Relaxed point defects in Ca11Si9As16 (P1)

Each is one defect in a periodic cell, named by the atoms that it adds and removes. Nearby atoms may have rearranged, and its site needn't be the most stable one. Unless it was free, the lattice is the bulk crystal's, which may come from another functional.

As in place of one Ca atom (As49Ca32Si27, charge +2, atomic moments summing to 0.5 μB), loosely relaxed in r2SCAN:
108
Lattice="9.7833 -6.7796 0.0372 -11.5728 -6.787 -0.0237 -0.038 0.0327 -17.5772" pbc="T T T"
Ca 0.35 -10.288 -17.559
Ca 2.629 -6.794 -17.555
Ca -2.331 -3.521 -17.563
Ca 4.778 -3.513 -17.552
Ca -0.044 -0.009 -17.557
As -2.103 -8.577 -17.543
As 5.025 -8.577 -17.541
As 2.317 -1.81 -17.527
As -6.934 -5.11 -17.431
As 0.151 -5.122 -17.412
As 7.278 -5.113 -17.392
Si -3.549 -9.957 -16.341
Si 3.587 -9.945 -16.32
Si 0.881 -3.188 -16.311
Ca -7.962 -7.042 -15.398
Ca -0.833 -7.043 -15.369
Ca 6.274 -7.034 -15.354
As -5.398 -8.784 -15.339
As 1.743 -8.769 -15.301
As -0.966 -2.022 -15.267
As -0.621 -11.93 -15.123
As -3.297 -5.176 -15.077
As 3.816 -5.16 -15.123
Si -2.496 -10.651 -14.378
Si -5.162 -3.87 -14.385
Si 1.948 -3.881 -14.36
Si 1.066 -10.646 -14.026
Si -1.629 -3.899 -13.96
Si 5.504 -3.87 -14.026
As -6.853 -5.144 -13.29
As 7.382 -5.146 -13.257
As 0.253 -5.16 -13.241
As -1.824 -8.774 -13.08
As 2.606 -1.998 -13.075
As 5.271 -8.76 -13.029
Ca -4.466 -7.088 -13.029
Ca 2.698 -7.015 -13.014
Ca 0.057 -0.228 -13.034
Si 0.026 -9.954 -12.063
Si 4.477 -3.159 -12.064
Si -2.687 -3.09 -12.001
As 3.718 -5.099 -10.972
As -0.678 -11.878 -10.935
Ca -3.23 -10.272 -10.878
Ca -8.02 -6.825 -10.936
Ca -0.949 -6.805 -10.871
As -3.448 -5.171 -10.911
Ca -5.929 -3.478 -10.885
As -5.7 -8.576 -10.835
As 1.421 -8.563 -10.825
Ca 6.187 -6.69 -10.829
Ca 1.215 -3.524 -10.842
As -1.246 -1.735 -10.818
Ca -1.883 -13.437 -8.728
Ca 2.546 -6.666 -8.746
As -4.508 -6.145 -8.729
As -6.84 -5.201 -8.659
Ca 4.732 -3.462 -8.702
Ca -2.325 -3.418 -8.651
Ca 0.318 -10.229 -8.648
As -2.22 -8.471 -8.566
As 0.066 -5.13 -8.647
As -4.295 -11.746 -8.531
As 4.99 -8.432 -8.495
As 2.28 -1.701 -8.538
Si -7.69 -7.09 -7.567
Si -0.615 -7.045 -7.577
Si 6.537 -6.926 -7.501
Si -3.552 -9.464 -6.758
Si 3.683 -9.387 -6.602
Si 0.994 -2.693 -6.618
As -5.827 -8.272 -6.527
As 1.289 -8.255 -6.49
As -3.632 -5.101 -6.452
As -1.401 -1.426 -6.506
As -0.855 -11.831 -6.369
As 3.516 -4.997 -6.362
Si -1.715 -6.404 -5.651
Si -8.783 -6.344 -5.642
Si 5.426 -6.234 -5.59
Si -5.304 -6.345 -5.258
Si 1.835 -6.275 -5.28
Si 8.998 -6.256 -5.245
As -2.486 -8.384 -4.589
As 4.696 -8.246 -4.547
As -7.133 -5.123 -4.478
As -0.087 -5.139 -4.494
As 7.141 -4.962 -4.54
As 2.004 -1.513 -4.522
Ca 0.228 -10.045 -4.285
Ca -2.425 -3.217 -4.327
Ca 4.637 -3.226 -4.266
Si -4.23 -7.141 -3.374
Si 2.868 -7.077 -3.358
Si 0.218 -0.294 -3.354
As -3.434 -5.197 -2.322
As -0.771 -11.968 -2.221
As 3.663 -5.18 -2.238
As -1.21 -1.694 -2.157
Ca -3.256 -10.296 -2.104
As -5.65 -8.5 -2.136
As 1.483 -8.494 -2.143
Ca -8.084 -6.782 -2.082
Ca -0.957 -6.789 -2.074
Ca 6.164 -6.725 -2.09
Ca -5.922 -3.517 -2.143
Ca 1.17 -3.517 -2.114
Ca -4.448 -6.829 -0.006

As in place of one Ca atom (As49Ca32Si27, charge -2, atomic moments summing to 0.5 μB), loosely relaxed in r2SCAN:
108
Lattice="9.7833 -6.7796 0.0372 -11.5728 -6.787 -0.0237 -0.038 0.0327 -17.5772" pbc="T T T"
Ca -4.482 -6.787 -17.574
As -2.094 -8.569 -17.545
As 5.015 -8.588 -17.539
As 2.384 -1.799 -17.545
As -6.954 -5.118 -17.439
As 0.18 -5.122 -17.433
As 7.309 -5.108 -17.401
Si 0.932 -3.175 -16.367
Si -3.527 -9.956 -16.341
Si 3.58 -9.961 -16.323
Ca -7.943 -7.033 -15.389
Ca -0.838 -7.023 -15.372
Ca 6.291 -7.026 -15.374
As -0.9 -1.97 -15.39
As -5.383 -8.789 -15.339
As 1.732 -8.774 -15.312
As 3.831 -5.161 -15.156
As -3.283 -5.127 -15.2
As -0.608 -11.923 -15.122
Si -2.489 -10.649 -14.365
Si -5.151 -3.867 -14.395
Si 1.958 -3.878 -14.396
Si -1.579 -3.841 -14.116
Si 1.079 -10.645 -14.011
Si 5.512 -3.882 -14.033
As -6.835 -5.137 -13.271
As 0.26 -5.139 -13.284
As 7.392 -5.144 -13.247
As -1.812 -8.775 -13.069
As 5.279 -8.748 -13.088
Ca -4.401 -7.047 -13.053
As 2.627 -2.008 -13.105
Ca 2.714 -7.026 -13.026
Ca 0.061 -0.238 -13.04
Si -2.611 -3.12 -12.185
Si 4.492 -3.169 -12.068
Si 0.039 -9.945 -12.044
As -3.282 -5.101 -11.231
As 3.708 -5.109 -10.992
As -0.694 -11.87 -10.94
As -5.698 -8.565 -10.867
Ca -8.041 -6.848 -10.887
Ca 1.206 -3.503 -10.855
As -1.244 -1.762 -10.894
Ca -3.228 -10.242 -10.797
As 1.456 -8.561 -10.827
Ca -0.958 -6.766 -10.796
Ca 6.162 -6.779 -10.822
Ca -5.795 -3.556 -10.775
Ca -2.543 -3.545 -8.792
Ca 2.532 -6.663 -8.702
Ca 9.682 -6.725 -8.726
Ca 4.794 -3.46 -8.69
Ca 0.265 -10.16 -8.597
As -7.114 -5.208 -8.577
As 7.253 -5.1 -8.632
As 0.062 -4.98 -8.554
As 2.256 -1.798 -8.61
As -2.182 -8.362 -8.538
As 4.954 -8.415 -8.5
As -4.743 -5.534 -8.548
Si -7.761 -7.203 -7.493
Si 6.546 -6.995 -7.523
Si -0.716 -6.902 -7.395
Si 0.875 -2.981 -6.827
Si -3.409 -9.431 -6.717
Si 3.946 -9.635 -6.523
As -5.838 -8.266 -6.477
As 1.175 -8.167 -6.542
As -1.405 -1.517 -6.536
As -0.901 -11.898 -6.358
As 3.586 -5.041 -6.341
As -4.033 -4.677 -6.284
Si -8.865 -6.446 -5.591
Si 5.463 -6.321 -5.581
Si -1.781 -6.204 -5.453
Si 1.884 -6.315 -5.278
Si 8.988 -6.351 -5.23
Si -5.379 -6.318 -5.22
As -2.444 -8.305 -4.483
As 4.768 -8.311 -4.456
As -7.249 -5.138 -4.454
As 0.055 -5.075 -4.449
As 7.129 -5.114 -4.434
As 2.002 -1.589 -4.409
Ca 0.204 -10.021 -4.336
Ca -2.364 -3.282 -4.295
Ca 4.678 -3.242 -4.268
Si -4.238 -7.108 -3.352
Si 2.911 -7.123 -3.364
Si 0.253 -0.339 -3.335
As -3.454 -5.184 -2.251
As -0.799 -11.95 -2.228
As 3.699 -5.22 -2.232
Ca -5.935 -3.534 -2.17
Ca -3.262 -10.274 -2.148
As -5.654 -8.49 -2.109
As 1.473 -8.501 -2.145
Ca -8.122 -6.807 -2.136
Ca -0.963 -6.772 -2.138
Ca 6.188 -6.791 -2.085
Ca 1.227 -3.5 -2.136
As -1.179 -1.717 -2.114
Ca 0.384 -10.325 -0.005
Ca 2.671 -6.84 0.004
Ca 4.854 -3.555 -0.004
Ca -2.27 -3.543 -0.044
Ca 0.023 -0.039 0.002

As in place of one Ca atom (As49Ca32Si27, charge -4, atomic moments summing to 0.5 μB), loosely relaxed in r2SCAN:
108
Lattice="9.7833 -6.7796 0.0372 -11.5728 -6.787 -0.0237 -0.038 0.0327 -17.5772" pbc="T T T"
Ca -0.027 0.025 -17.573
As -2.101 -8.549 -17.532
As 5.015 -8.546 -17.511
Ca -4.486 -6.771 -17.543
Ca 2.621 -6.776 -17.542
As 0.164 -5.084 -17.452
As -6.946 -5.084 -17.444
As 7.287 -5.073 -17.414
Si 0.906 -3.131 -16.389
Si -3.556 -9.923 -16.34
Si 3.567 -9.924 -16.321
Ca -7.962 -6.997 -15.408
Ca -0.856 -6.974 -15.372
Ca 6.278 -6.965 -15.361
As -0.925 -1.923 -15.383
As -5.395 -8.737 -15.318
As 1.711 -8.74 -15.322
As -3.302 -5.095 -15.161
As 3.801 -5.098 -15.179
As -0.64 -11.889 -15.149
Si -2.52 -10.614 -14.372
Si -5.174 -3.821 -14.388
Si 1.932 -3.805 -14.415
Si -1.612 -3.779 -14.086
Si 1.044 -10.611 -14.023
Si 5.48 -3.833 -14.023
As -4.216 -11.871 -13.25
As -6.862 -5.107 -13.298
As 0.245 -5.066 -13.299
As -1.847 -8.737 -13.109
As 5.248 -8.685 -13.117
Ca 2.708 -6.958 -13.052
As 2.592 -1.934 -13.143
Ca -4.374 -7.005 -12.955
Ca 0.038 -0.176 -13.031
Si -0.012 -9.896 -12.075
Si 4.41 -3.13 -12.08
Si -2.65 -3.044 -12.15
As -3.364 -4.978 -11.119
As -0.753 -11.804 -10.977
As 3.647 -5.069 -10.993
As -5.785 -8.534 -10.888
As 1.443 -8.51 -10.934
As -1.284 -1.668 -10.898
Ca -8.028 -6.668 -10.821
Ca 6.093 -6.745 -10.788
Ca -0.885 -6.613 -10.836
Ca -5.865 -3.481 -10.822
Ca 1.202 -3.355 -10.841
Ca -3.275 -10.121 -10.71
As -3.148 -7.367 -9.097
Ca -1.921 -13.416 -8.734
Ca 2.366 -6.727 -8.659
Ca -2.506 -3.572 -8.717
Ca 4.743 -3.425 -8.682
As 2.336 -1.629 -8.689
Ca 0.346 -10.089 -8.627
As 4.865 -8.496 -8.557
As 7.13 -5.165 -8.567
As -7.008 -4.989 -8.569
As 0.137 -4.78 -8.553
As -2.367 -9.368 -7.951
Si -0.997 -7.243 -7.948
Si -7.711 -6.928 -7.578
Si 6.466 -7.118 -7.537
Si 0.915 -3.018 -7.16
As -1.395 -1.519 -6.572
Si 3.716 -9.719 -6.518
As 1.565 -8.493 -6.425
As -5.944 -8.275 -6.364
As -0.827 -11.909 -6.319
As 3.552 -5.08 -6.317
As -3.59 -4.974 -6.255
Si -3.853 -9.533 -6.101
Si -1.724 -6.398 -5.846
Si -8.776 -6.431 -5.563
Si 5.423 -6.38 -5.605
Si 1.9 -6.458 -5.292
Si 9.044 -6.388 -5.254
Si -5.229 -6.288 -5.261
As -0.03 -5.299 -4.574
As -2.451 -8.295 -4.467
As -7.106 -5.086 -4.492
As 7.17 -5.099 -4.523
As 4.779 -8.303 -4.358
Ca 0.261 -10.045 -4.3
Ca -2.326 -3.288 -4.292
As 2.089 -1.524 -4.293
Ca 4.602 -3.26 -4.224
Si -4.224 -7.065 -3.317
Si 2.946 -7.093 -3.318
Si 0.288 -0.318 -3.32
As -0.796 -11.915 -2.205
As -3.416 -5.172 -2.188
As 3.672 -5.165 -2.165
Ca -5.897 -3.484 -2.168
Ca 1.192 -3.495 -2.207
Ca -3.251 -10.253 -2.136
As -5.636 -8.477 -2.104
As 1.49 -8.477 -2.106
Ca -8.09 -6.752 -2.147
Ca -0.959 -6.779 -2.116
Ca 6.151 -6.765 -2.092
As -1.182 -1.683 -2.107
Ca 0.388 -10.289 -0.012
Ca -2.281 -3.506 -0.02
Ca 4.837 -3.497 0.007
As 2.394 -1.796 0.007

As in place of one Si atom (As49Ca33Si26, charge +1), relaxed in r2SCAN:
108
Lattice="9.7833 -6.7796 0.0372 -11.5728 -6.787 -0.0237 -0.038 0.0327 -17.5772" pbc="T T T"
Ca 0.339 -10.295 -17.555
Ca -4.488 -6.788 -17.57
Ca 4.799 -3.501 -17.555
Ca -0.035 -0.014 -17.558
As -2.103 -8.575 -17.545
As 5.017 -8.577 -17.533
Ca 2.634 -6.789 -17.548
As 2.353 -1.793 -17.549
As -6.951 -5.112 -17.433
As 0.175 -5.109 -17.415
As 7.29 -5.103 -17.38
Si 3.576 -9.95 -16.321
Si -3.54 -9.947 -16.334
Si 0.915 -3.168 -16.338
Ca -7.956 -7.032 -15.396
Ca -0.835 -7.026 -15.375
Ca 6.278 -7.032 -15.351
As -5.386 -8.77 -15.325
As 1.733 -8.769 -15.308
As -0.931 -1.987 -15.323
As -0.621 -11.93 -15.122
As -3.286 -5.143 -15.144
As 3.832 -5.142 -15.124
Si -2.489 -10.646 -14.375
Si -5.158 -3.865 -14.394
Si 1.961 -3.861 -14.373
Si 1.068 -10.645 -14.025
Si -1.598 -3.863 -14.042
Si 5.517 -3.86 -14.022
As -6.851 -5.145 -13.296
As 0.269 -5.137 -13.272
As 7.386 -5.135 -13.257
As -1.828 -8.77 -13.078
As 5.284 -8.769 -13.051
As 2.621 -1.983 -13.074
Ca -4.406 -7.022 -13.048
Ca 2.709 -7.021 -13.028
Ca 0.041 -0.242 -13.04
Si 0.017 -9.952 -12.065
Si -2.652 -3.17 -12.083
Si 4.467 -3.163 -12.063
As -0.74 -11.883 -10.981
As -3.399 -5.098 -10.992
As 3.709 -5.093 -10.973
Ca -3.232 -10.284 -10.853
As -5.698 -8.557 -10.869
Ca -8.066 -6.769 -10.899
Ca -0.945 -6.773 -10.897
Ca 6.177 -6.732 -10.89
Ca -5.906 -3.521 -10.872
As 1.425 -8.56 -10.841
Ca 1.216 -3.491 -10.848
As -1.266 -1.771 -10.845
Ca -4.57 -6.702 -8.769
Ca 2.54 -6.691 -8.753
Ca -1.904 -13.475 -8.744
Ca 0.289 -10.272 -8.69
As -7.02 -5.098 -8.666
Ca -2.365 -3.493 -8.689
Ca 4.752 -3.463 -8.683
As -2.159 -8.499 -8.555
As 0.102 -5.105 -8.65
As 7.211 -5.1 -8.629
As 4.96 -8.48 -8.517
As 2.304 -1.694 -8.538
Si -7.721 -7 -7.559
Si -0.646 -6.983 -7.589
Si 6.532 -6.989 -7.512
Si -3.46 -9.53 -6.633
As 3.584 -9.424 -6.612
Si 1.019 -2.71 -6.63
As -5.849 -8.254 -6.511
As -1.397 -1.47 -6.506
As -0.912 -11.82 -6.357
As 1.232 -8.237 -6.428
As -3.536 -5.076 -6.378
As 3.538 -5.038 -6.37
Si -1.672 -6.357 -5.587
Si -8.807 -6.312 -5.625
Si 5.426 -6.293 -5.593
Si -5.247 -6.304 -5.283
Si 1.861 -6.258 -5.239
Si 8.976 -6.296 -5.238
As -2.434 -8.324 -4.5
As 4.67 -8.29 -4.522
As -7.116 -5.076 -4.503
As -0.02 -5.097 -4.46
As 2.028 -1.505 -4.511
As 7.098 -5.106 -4.434
Ca -2.432 -3.265 -4.308
Ca 4.676 -3.24 -4.283
Ca 0.205 -10.065 -4.248
Si -4.228 -7.102 -3.357
Si 0.221 -0.315 -3.354
Si 2.872 -7.094 -3.33
As -3.439 -5.186 -2.254
As -0.79 -11.976 -2.216
As 3.689 -5.19 -2.238
Ca -3.266 -10.289 -2.116
As -5.65 -8.487 -2.141
As 1.474 -8.494 -2.12
Ca -8.081 -6.766 -2.115
Ca -0.963 -6.776 -2.082
Ca -5.93 -3.527 -2.132
Ca 1.194 -3.511 -2.119
As -1.195 -1.711 -2.145
Ca 6.183 -6.746 -2.022
Ca -2.28 -3.544 -0.004

As in place of one Si atom (As49Ca33Si26, charge +3), loosely relaxed in r2SCAN:
108
Lattice="9.7833 -6.7796 0.0372 -11.5728 -6.787 -0.0237 -0.038 0.0327 -17.5772" pbc="T T T"
Ca -4.476 -6.817 -17.561
Ca -2.332 -3.531 -17.569
As 2.337 -1.829 -17.555
As -2.091 -8.603 -17.538
As 5.025 -8.587 -17.544
Ca 2.626 -6.815 -17.543
Ca 4.791 -3.527 -17.541
As -6.923 -5.113 -17.407
As 0.158 -5.128 -17.399
As 7.297 -5.119 -17.399
Si -3.553 -9.959 -16.335
Si 3.583 -9.938 -16.314
Si 0.902 -3.188 -16.325
Ca -7.964 -7.04 -15.394
Ca -0.846 -7.028 -15.358
Ca 6.273 -7.04 -15.358
As -5.392 -8.772 -15.322
As 1.733 -8.757 -15.316
As -0.935 -1.99 -15.33
As -0.618 -11.91 -15.119
As -3.29 -5.142 -15.124
As 3.821 -5.145 -15.108
Si -2.504 -10.65 -14.375
Si -5.157 -3.852 -14.39
Si 1.951 -3.861 -14.356
Si 1.065 -10.619 -14.023
Si -1.606 -3.852 -14.033
Si 5.501 -3.852 -14.012
As -6.855 -5.124 -13.293
As 7.366 -5.141 -13.263
As 0.25 -5.127 -13.232
As -1.855 -8.75 -13.079
As 2.602 -1.962 -13.083
Ca 0.034 -0.22 -13.058
As 5.278 -8.764 -13.041
Ca -4.429 -6.999 -13.039
Ca 2.699 -7.009 -13.028
Si 0.005 -9.907 -12.071
Si -2.647 -3.135 -12.076
Si 4.427 -3.143 -12.062
As -0.741 -11.833 -10.99
As 3.641 -5.067 -10.961
Ca -3.29 -10.272 -10.912
As -5.749 -8.53 -10.855
Ca -0.958 -6.801 -10.939
Ca -8.06 -6.683 -10.937
Ca 6.118 -6.697 -10.889
As -3.341 -5.084 -10.933
Ca -5.893 -3.48 -10.874
Ca 1.17 -3.392 -10.854
As -1.302 -1.693 -10.857
As 1.407 -8.513 -10.818
Ca -1.949 -13.378 -8.835
Ca -4.574 -6.74 -8.767
Ca 0.292 -10.237 -8.68
Ca 2.456 -6.601 -8.687
Ca 4.678 -3.463 -8.693
Ca -2.39 -3.413 -8.679
As -6.96 -5.034 -8.593
As 7.197 -4.997 -8.589
As 2.284 -1.596 -8.623
As 4.914 -8.438 -8.502
As -2.384 -8.786 -8.3
As 0.349 -4.438 -8.029
As -0.691 -7.007 -7.716
Si -7.722 -6.942 -7.61
Si 6.494 -6.942 -7.598
Si 0.821 -2.412 -6.92
Si 3.693 -9.324 -6.584
Si -3.755 -9.492 -6.469
As 1.337 -8.314 -6.495
As -1.432 -1.402 -6.506
As -0.812 -11.856 -6.417
As -5.955 -8.316 -6.407
As -3.594 -5.089 -6.401
As 3.54 -5.023 -6.349
Si -1.722 -6.375 -5.666
Si -8.813 -6.421 -5.635
Si 5.471 -6.216 -5.65
Si -2.533 -13.002 -5.327
Si -5.266 -6.334 -5.261
Si 1.868 -6.333 -5.271
As -4.337 -11.553 -4.807
As 1.859 -1.678 -4.711
As -2.478 -8.39 -4.608
As 4.811 -8.21 -4.532
As -7.176 -5.255 -4.424
As -0.054 -5.248 -4.437
Ca 0.264 -10.083 -4.31
Ca -2.412 -3.307 -4.323
Ca 4.54 -3.263 -4.216
Si -4.234 -7.151 -3.359
Si 2.91 -7.12 -3.354
Si 0.162 -0.342 -3.409
As -0.74 -12.049 -2.289
As -3.409 -5.246 -2.279
As 1.514 -8.541 -2.152
As 3.663 -5.211 -2.22
As -1.234 -1.709 -2.171
Ca -3.221 -10.312 -2.096
As -5.635 -8.543 -2.142
Ca -5.901 -3.558 -2.134
Ca 1.143 -3.557 -2.116
Ca -8.031 -6.793 -1.972
Ca -0.925 -6.828 -2.017
Ca 6.142 -6.76 -2.027
Ca 0.398 -10.342 0.013
Ca 0.007 -0.063 0.001

As in place of one Si atom (As49Ca33Si26, charge -1), loosely relaxed in r2SCAN:
108
Lattice="9.7833 -6.7796 0.0372 -11.5728 -6.787 -0.0237 -0.038 0.0327 -17.5772" pbc="T T T"
As -2.101 -8.567 -17.554
Ca -4.49 -6.791 -17.574
Ca -2.316 -3.497 -17.576
Ca -0.025 0.02 -17.567
As 5.017 -8.568 -17.509
Ca 2.635 -6.776 -17.547
As 2.359 -1.768 -17.519
As -6.954 -5.108 -17.449
As 0.175 -5.097 -17.402
As 7.293 -5.092 -17.395
Si 3.576 -9.954 -16.328
Si -3.537 -9.941 -16.342
Si 0.915 -3.152 -16.33
Ca -7.949 -7.018 -15.397
Ca -0.833 -7.031 -15.373
Ca 6.293 -7.008 -15.36
As -5.382 -8.758 -15.319
As 1.74 -8.766 -15.3
As -0.93 -1.98 -15.31
As -0.62 -11.908 -15.124
As -3.282 -5.154 -15.143
As 3.839 -5.128 -15.122
Si -2.491 -10.625 -14.371
Si -5.157 -3.873 -14.407
Si 1.958 -3.861 -14.369
Si 1.065 -10.634 -14.013
Si -1.598 -3.864 -14.038
Si 5.524 -3.846 -14.012
As -4.176 -11.905 -13.268
As -6.852 -5.146 -13.293
As 0.268 -5.139 -13.258
As -1.829 -8.761 -13.054
As 5.294 -8.771 -13.089
As 2.631 -1.984 -13.088
Ca -4.394 -7.028 -13.026
Ca 2.719 -7.007 -13.022
Ca 0.067 -0.216 -13.036
Si -2.645 -3.163 -12.083
Si 0.016 -9.941 -12.049
Si 4.478 -3.165 -12.047
As -3.409 -5.09 -10.984
As 3.732 -5.102 -10.972
As -0.714 -11.864 -10.946
Ca -8.082 -6.84 -10.936
Ca 6.2 -6.781 -10.909
Ca -5.909 -3.48 -10.921
As -1.209 -1.775 -10.902
Ca -3.219 -10.291 -10.776
As -5.674 -8.567 -10.848
As 1.415 -8.527 -10.849
Ca -0.949 -6.738 -10.8
Ca 1.247 -3.487 -10.823
As 4.981 -8.472 -8.762
As -7.119 -5.134 -8.758
Ca 2.547 -6.748 -8.664
Ca 9.691 -6.718 -8.701
Ca -4.581 -6.647 -8.697
Ca 4.773 -3.507 -8.654
Ca -2.386 -3.441 -8.696
Ca 0.325 -10.149 -8.594
As 7.19 -5.204 -8.62
As 0.114 -5.009 -8.578
As 2.339 -1.719 -8.576
As -2.173 -8.399 -8.506
Si -7.705 -7.088 -7.527
Si 6.511 -7.118 -7.514
Si -0.678 -6.888 -7.413
As 3.689 -10.085 -7.335
Si 0.918 -2.922 -6.664
Si -3.413 -9.463 -6.598
As -5.802 -8.248 -6.458
As 1.094 -8.128 -6.491
As -1.361 -1.539 -6.482
As -0.897 -11.866 -6.354
As 3.588 -5.098 -6.34
As -3.669 -4.901 -6.34
Si -8.827 -6.384 -5.608
Si 5.413 -6.45 -5.556
Si -1.762 -6.187 -5.515
Si -5.27 -6.24 -5.252
Si 1.848 -6.298 -5.232
Si 8.986 -6.33 -5.23
As -2.418 -8.259 -4.493
As -7.179 -5.07 -4.537
As 7.095 -5.134 -4.486
As 0.023 -4.971 -4.485
As 2.022 -1.555 -4.451
As 4.668 -8.342 -4.369
Ca 0.23 -9.998 -4.305
Ca 4.677 -3.28 -4.275
Ca -2.483 -3.222 -4.251
Si -4.229 -7.076 -3.352
Si 2.918 -7.09 -3.318
Si 0.244 -0.324 -3.338
As -0.784 -11.947 -2.236
Ca -3.269 -10.292 -2.156
Ca -8.096 -6.771 -2.163
As -3.452 -5.177 -2.211
As 3.667 -5.155 -2.193
Ca -5.932 -3.478 -2.168
As -5.649 -8.479 -2.149
As 1.455 -8.462 -2.101
Ca 6.13 -6.782 -2.114
Ca -0.951 -6.726 -2.119
Ca 1.21 -3.468 -2.112
As -1.186 -1.685 -2.096
Ca 0.384 -10.308 -0.005
Ca 4.84 -3.523 0.006

As in place of one Si atom (As49Ca33Si26, charge -3), loosely relaxed in r2SCAN:
108
Lattice="9.7833 -6.7796 0.0372 -11.5728 -6.787 -0.0237 -0.038 0.0327 -17.5772" pbc="T T T"
Ca -4.49 -6.768 -17.567
Ca -0.034 0.025 -17.553
As -2.102 -8.552 -17.521
As 5.013 -8.553 -17.507
Ca 2.631 -6.769 -17.546
As 2.346 -1.766 -17.497
As -6.95 -5.088 -17.441
As 0.161 -5.095 -17.405
As 7.288 -5.082 -17.385
Si -3.547 -9.929 -16.336
Si 3.578 -9.935 -16.318
Si 0.9 -3.157 -16.327
Ca -7.951 -6.995 -15.39
Ca -0.835 -7.006 -15.369
Ca 6.286 -7.007 -15.35
As -5.393 -8.745 -15.319
As 1.736 -8.747 -15.296
As -0.94 -1.976 -15.314
As -0.624 -11.892 -15.134
As -3.292 -5.125 -15.14
As 3.826 -5.132 -15.135
Si -2.491 -10.606 -14.375
Si 1.941 -3.872 -14.371
Si -5.165 -3.844 -14.385
Si 1.063 -10.62 -14.015
Si -1.61 -3.844 -14.017
Si 5.509 -3.842 -14.028
As -4.175 -11.88 -13.283
As -6.86 -5.122 -13.277
As 0.254 -5.147 -13.254
As -1.827 -8.729 -13.09
As 5.291 -8.749 -13.066
As 2.605 -1.992 -13.111
Ca -4.408 -6.996 -13.032
Ca 2.744 -7.008 -13.004
Ca 0.057 -0.214 -13.048
Si 0.008 -9.92 -12.059
Si 4.465 -3.16 -12.066
Si -2.65 -3.127 -12.061
As -0.744 -11.854 -10.99
Ca -8.135 -6.897 -10.955
As -3.378 -5.095 -11.027
As 3.751 -5.093 -10.977
As -5.694 -8.56 -10.888
As 1.405 -8.509 -10.871
Ca 6.297 -6.645 -10.878
As -1.183 -1.758 -10.888
Ca -3.188 -10.197 -10.825
Ca -0.96 -6.742 -10.781
Ca -5.894 -3.485 -10.816
Ca 1.218 -3.528 -10.82
As 5.148 -8.171 -8.832
As -7.283 -5.388 -8.754
Ca -1.834 -13.48 -8.714
Ca -4.641 -6.546 -8.695
Ca 4.754 -3.485 -8.67
Ca -2.585 -3.421 -8.652
Ca 0.424 -10.175 -8.598
As -2.162 -8.427 -8.584
Ca 2.59 -6.783 -8.641
As 2.221 -1.882 -8.572
As -4.234 -11.684 -8.543
As 0.041 -5.029 -8.519
As -5.818 -3.44 -7.919
Si -7.819 -7.249 -7.523
Si 6.56 -6.895 -7.519
Si -0.676 -6.98 -7.362
Si -3.477 -9.713 -6.865
Si 0.804 -3.046 -6.778
As -5.821 -8.313 -6.494
As 1.169 -8.171 -6.489
As -1.395 -1.471 -6.514
As -0.863 -11.892 -6.324
As 3.57 -5.062 -6.31
As -3.594 -5.025 -6.291
Si -8.827 -6.467 -5.576
Si 5.428 -6.384 -5.536
Si -1.761 -6.32 -5.447
Si -5.265 -6.315 -5.25
Si 1.847 -6.307 -5.214
Si 9.007 -6.329 -5.192
As -7.174 -5.151 -4.512
As 7.127 -5.082 -4.459
As -0.009 -5.032 -4.448
As 1.999 -1.594 -4.378
Ca 0.257 -10.015 -4.296
As -2.391 -8.323 -4.342
As 4.712 -8.291 -4.335
Ca 4.682 -3.254 -4.252
Ca -2.482 -3.214 -4.277
Si -4.196 -7.104 -3.331
Si 2.946 -7.078 -3.304
Si 0.259 -0.328 -3.299
As -0.778 -11.941 -2.199
As -3.467 -5.154 -2.206
As 3.658 -5.131 -2.17
Ca -5.929 -3.471 -2.198
Ca -3.249 -10.259 -2.144
As -5.646 -8.475 -2.105
As 1.478 -8.458 -2.095
Ca -8.1 -6.788 -2.146
Ca -0.979 -6.76 -2.122
Ca 6.131 -6.753 -2.116
Ca 1.187 -3.466 -2.114
As -1.206 -1.677 -2.081
Ca 0.392 -10.292 -0.005
Ca -2.292 -3.52 -0.01
Ca 4.837 -3.507 0.007
